Relaxed point defects in Ca3Ga2P4 (Pnnm)

Each is one defect in a periodic cell, named by the atoms that it adds and removes. Nearby atoms may have rearranged, and its site needn't be the most stable one. Unless it was free, the lattice is the bulk crystal's, which may come from another functional.

Ga in place of one P atom (Ca24Ga17P31, charge -2), relaxed in r2SCAN:
72
Lattice="-6.471 0 8.0194 -6.471 0 -8.0194 0 -15.3078 0" pbc="T T T"
Ca -5.085 -10.695 -5.986
Ca -7.84 -4.621 -6.025
Ca -6.448 -15.302 -4.018
P -4.834 -12.815 -3.954
Ca -8.343 -12.321 -3.997
Ga -7.316 -8.948 -4.011
P -4.963 -8.639 -4.004
P -7.984 -6.635 -4.011
Ga -5.63 -6.344 -4.01
Ca -4.615 -3.019 -4.01
P -8.089 -2.522 -4.018
P -8.177 -14.334 -2.014
P -1.735 -14.334 -2.012
Ga -4.077 -13.998 -1.996
Ca -5.07 -10.696 -2.001
P -8.072 -10.147 -2.019
P -1.643 -10.143 -2.027
Ca -9.712 -7.659 -2.004
Ca -3.232 -7.651 -2.004
P -4.864 -5.145 -2
Ca -7.873 -4.614 -2.005
Ga -8.875 -1.289 -2.011
Ga -2.399 -1.31 -2.012
P -11.207 -1.039 -2.019
P -4.745 -1.014 -1.999
Ga -10.59 -13.927 -1.925
Ca -6.471 -15.286 -0.002
P -4.814 -12.803 -0.002
Ga -11.493 -12.67 -0.002
Ca -8.425 -12.305 -0.002
Ca -1.74 -12.304 -0.002
Ga -7.314 -8.967 -0.002
Ga -0.828 -8.984 -0.002
P -11.426 -8.674 -0.002
P -4.963 -8.651 -0.002
P -7.983 -6.652 -0.001
P -1.495 -6.659 -0.002
Ga -12.083 -6.373 -0.002
Ga -5.637 -6.353 -0.002
Ca -11.086 -3.009 -0.002
Ca -4.634 -3.013 -0.002
P -8.085 -2.517 -0.002
P -1.635 -2.528 -0.002
Ca -12.917 -0.012 -0.002
Ga -10.591 -13.926 1.922
P -8.178 -14.335 2.011
P -1.735 -14.334 2.01
Ga -4.077 -13.998 1.993
Ca -5.07 -10.696 1.997
P -8.071 -10.148 2.016
P -1.643 -10.143 2.024
Ca -9.712 -7.659 2.001
Ca -3.232 -7.651 2
P -11.322 -5.148 2.004
P -4.864 -5.145 1.996
Ca -7.873 -4.614 2.002
Ga -8.876 -1.289 2.007
Ga -2.4 -1.31 2.008
P -11.207 -1.04 2.016
P -4.746 -1.014 1.995
Ca -6.448 -15.301 4.015
P -4.834 -12.814 3.95
Ca -8.343 -12.321 3.994
Ga -7.315 -8.948 4.008
P -4.963 -8.639 4.001
P -7.984 -6.635 4.008
Ga -5.63 -6.344 4.006
Ca -4.615 -3.019 4.007
P -8.089 -2.522 4.014
Ca -5.085 -10.695 5.982
P -4.851 -5.148 6.012
Ca -7.84 -4.621 6.022

Ga in place of one Ca atom (Ca23Ga17P32, charge +1), loosely relaxed in r2SCAN:
72
Lattice="-6.471 0 8.0194 -6.471 0 -8.0194 0 -15.3078 0" pbc="T T T"
P -4.956 -0.88 -6.114
Ca -5.044 -10.645 -5.995
P -8.065 -10.176 -6.022
P -4.876 -5.125 -6.018
Ca -7.885 -4.651 -5.987
P -4.784 -12.81 -3.952
Ca -8.271 -12.286 -4.038
Ga -7.308 -8.962 -4.011
P -4.961 -8.638 -4
P -7.979 -6.659 -4.003
Ga -5.631 -6.34 -4.003
Ca -4.701 -3.016 -4.044
Ca -6.487 -15.301 -3.908
P -8.188 -2.504 -3.939
Ga -2.404 -1.363 -2.064
P -8.275 -14.297 -1.997
Ga -10.629 -13.942 -1.987
Ca -5.035 -10.672 -1.987
P -8.075 -10.17 -2.013
Ca -9.708 -7.654 -2.006
Ca -3.233 -7.652 -2.002
P -4.869 -5.12 -2.003
Ca -7.925 -4.641 -1.987
P -4.728 -1.006 -1.997
P -1.554 -14.451 -1.918
Ga -3.981 -14.034 -1.938
Ga -8.996 -1.263 -1.933
Ca -6.492 -15.276 0
P -4.746 -12.819 0
P -11.386 -12.747 0
Ca -1.611 -12.359 0
Ca -8.397 -12.242 0
Ga -7.306 -8.965 0
Ga -0.834 -8.959 0
P -11.434 -8.638 0
P -4.963 -8.64 0
P -7.981 -6.664 0
P -1.512 -6.645 0
Ga -12.11 -6.341 0
Ga -5.638 -6.342 0
Ca -11.233 -2.991 0
Ca -4.664 -3.036 0
P -8.19 -2.479 0
P -1.521 -2.444 0
Ga -0.18 -0.265 0.001
P -1.554 -14.451 1.919
Ga -3.981 -14.034 1.938
Ga -8.996 -1.262 1.933
P -8.275 -14.297 1.997
Ga -10.629 -13.941 1.988
Ca -5.035 -10.672 1.987
P -8.075 -10.17 2.013
Ca -9.708 -7.654 2.006
Ca -3.232 -7.652 2.002
P -4.869 -5.12 2.003
Ca -7.925 -4.641 1.987
P -4.728 -1.005 1.997
Ga -2.404 -1.363 2.065
Ca -6.487 -15.302 3.909
P -8.188 -2.504 3.939
P -4.784 -12.811 3.952
Ca -8.271 -12.286 4.039
Ga -7.308 -8.962 4.011
P -4.961 -8.638 4
P -7.979 -6.66 4.004
Ga -5.632 -6.34 4.003
Ca -4.701 -3.016 4.044
Ca -5.045 -10.645 5.996
P -8.065 -10.176 6.023
P -4.876 -5.125 6.019
Ca -7.886 -4.651 5.987
P -4.956 -0.88 6.115

P in place of one Ga atom (Ca48Ga31P65, charge +2), relaxed in r2SCAN:
144
Lattice="-12.942 0 8.0194 -12.942 0 -8.0194 0 -15.3078 0" pbc="T T T"
P -14.693 -14.314 -6.015
P -10.48 -14.075 -6.016
Ca -11.545 -10.63 -6.013
P -14.539 -10.171 -6.014
Ca -16.173 -7.67 -6.014
P -11.33 -5.131 -6.015
Ca -14.361 -4.651 -6.015
Ga -15.346 -1.318 -6.014
P -11.147 -0.858 -6.015
P -11.196 -12.936 -4.21
P -17.831 -12.817 -4.011
Ca -14.879 -12.285 -4.026
Ca -8.169 -12.254 -3.989
Ga -13.778 -8.969 -4.008
Ga -7.293 -8.958 -4.012
P -17.902 -8.665 -4.011
P -11.425 -8.655 -4.007
P -14.441 -6.669 -4.012
P -7.96 -6.665 -4.004
Ga -18.559 -6.361 -4.012
Ga -12.1 -6.347 -4.005
Ca -17.576 -3.045 -4.01
Ca -11.113 -3.048 -3.989
P -14.551 -2.515 -4.012
P -8.096 -2.532 -4.004
Ca -13.009 -0.022 -3.991
Ca -6.466 -0.038 -3.996
P -21.123 -14.331 -1.994
P -14.695 -14.304 -2.006
P -8.18 -14.331 -2.017
Ga -10.507 -14.077 -1.994
Ga -17.052 -14.015 -2.008
Ga -4.111 -14.014 -2.004
Ca -18.009 -10.674 -2.009
Ca -11.514 -10.666 -2.004
Ca -5.068 -10.674 -2
P -21.022 -10.165 -2.003
P -14.525 -10.19 -2.013
P -8.08 -10.165 -2.008
Ca -22.637 -7.658 -2.006
Ca -16.165 -7.67 -2.011
Ca -9.694 -7.658 -2.003
P -17.784 -5.157 -2.006
P -11.323 -5.156 -2.003
P -4.841 -5.157 -2.004
Ca -20.795 -4.66 -2.018
Ca -14.35 -4.65 -2.002
Ca -7.852 -4.66 -1.993
Ga -21.81 -1.327 -2.021
Ga -15.337 -1.316 -1.996
Ga -8.866 -1.328 -1.987
P -17.685 -1.017 -2.006
P -11.225 -1.025 -2.016
P -4.744 -1.016 -2.004
P -17.841 -12.817 0.006
P -11.319 -12.812 -0.039
P -4.89 -12.817 0.001
Ca -21.11 -12.254 -0.024
Ca -14.791 -12.289 -0.002
Ca -8.286 -12.295 -0.006
Ca -1.939 -12.284 0.014
Ga -20.233 -8.958 0.004
Ga -13.773 -8.975 0
Ga -7.307 -8.971 0.008
Ga -0.837 -8.968 0.001
P -24.368 -8.654 -0.002
P -17.886 -8.661 -0.006
P -11.424 -8.673 -0.003
P -4.959 -8.666 0.002
P -20.902 -6.665 -0.005
P -14.439 -6.674 -0.004
P -7.965 -6.671 0.004
P -1.501 -6.668 0.003
Ga -18.547 -6.357 -0.004
Ga -12.093 -6.367 0.001
Ga -5.615 -6.361 0.001
Ga -25.043 -6.346 -0.007
Ca -24.055 -3.048 -0.019
Ca -17.554 -3.046 0.004
Ca -11.111 -3.043 0.008
Ca -4.633 -3.045 0.002
P -21.04 -2.532 -0.007
P -14.564 -2.513 0.004
P -8.097 -2.527 0.002
P -1.606 -2.514 0.002
Ca -19.408 -0.039 -0.015
Ca -12.957 -0.006 -0.001
Ca -6.478 -0.03 0.006
Ca -0.068 -0.022 -0.019
P -24.137 -12.937 0.2
P -21.27 -14.326 2.003
P -14.693 -14.313 2.005
P -8.199 -14.322 2.005
Ga -17.04 -14.015 2.004
Ga -10.537 -14.031 2.003
Ga -4.11 -14.023 2.004
Ca -17.977 -10.663 2.006
Ca -11.529 -10.689 2.006
Ca -5.096 -10.678 2.006
P -21.006 -10.171 2.004
P -14.543 -10.183 2.005
P -8.086 -10.178 2.005
Ca -22.631 -7.655 2.005
Ca -16.161 -7.666 2.005
Ca -9.7 -7.669 2.005
P -17.779 -5.158 2.005
P -11.323 -5.162 2.004
P -4.847 -5.158 2.006
Ca -20.777 -4.67 2.004
Ca -14.344 -4.653 2.004
Ca -7.868 -4.653 2.004
Ga -21.745 -1.419 2.006
Ga -15.344 -1.313 2.006
Ga -8.874 -1.317 2.007
P -17.709 -1.01 2.005
P -11.225 -1.008 2.005
P -4.747 -1.02 2.004
P -17.842 -12.817 4.003
P -11.319 -12.811 4.048
Ca -14.792 -12.288 4.01
Ca -8.286 -12.295 4.013
Ga -13.772 -8.976 4.012
Ga -7.308 -8.97 4.003
P -17.888 -8.661 4.015
P -11.422 -8.673 4.014
P -14.438 -6.675 4.014
P -7.967 -6.671 4.005
Ga -18.547 -6.357 4.012
Ga -12.093 -6.367 4.006
Ca -17.554 -3.046 4.007
Ca -11.111 -3.043 4.003
P -14.566 -2.513 4.007
P -8.095 -2.527 4.009
Ca -12.958 -0.007 4.011
Ca -6.477 -0.03 4.003
P -14.696 -14.303 6.015
Ga -10.507 -14.078 6.001
Ca -11.515 -10.666 6.017
P -14.525 -10.19 6.024
Ca -16.165 -7.67 6.02
P -11.323 -5.155 6.014
Ca -14.35 -4.651 6.01
Ga -15.338 -1.316 6.009
P -11.227 -1.025 6.026
